Relaxed crystal structures

AuSe2 (P21/m), relaxed in HSE06:
{"group": "P2_1/m", "cell": {"a": 4.666, "b": 7.799, "c": 8.243, "beta": 92.45}, "sites": [["Au", "2a", 0, 0, 0], ["Au", "2e", 0.391, 0.25, 0.6421], ["Se", "2e", 0.3098, 0.25, 0.9376], ["Se", "2e", 0.405, 0.25, 0.3424], ["Se", "4f", 0.0931, 0.0101, 0.2981]]}

AuSe2 (P21/c), relaxed in HSE06:
{"group": "P2_1/c", "cell": {"a": 7.998, "b": 5.634, "c": 8.078, "beta": 104.44}, "sites": [["Au", "2a", 0, 0, 0], ["Au", "2b", 0.5, 0, 0], ["Se", "4e", 0.2105, 0.0329, 0.8145], ["Se", "4e", 0.2335, 0.0597, 0.2675]]}
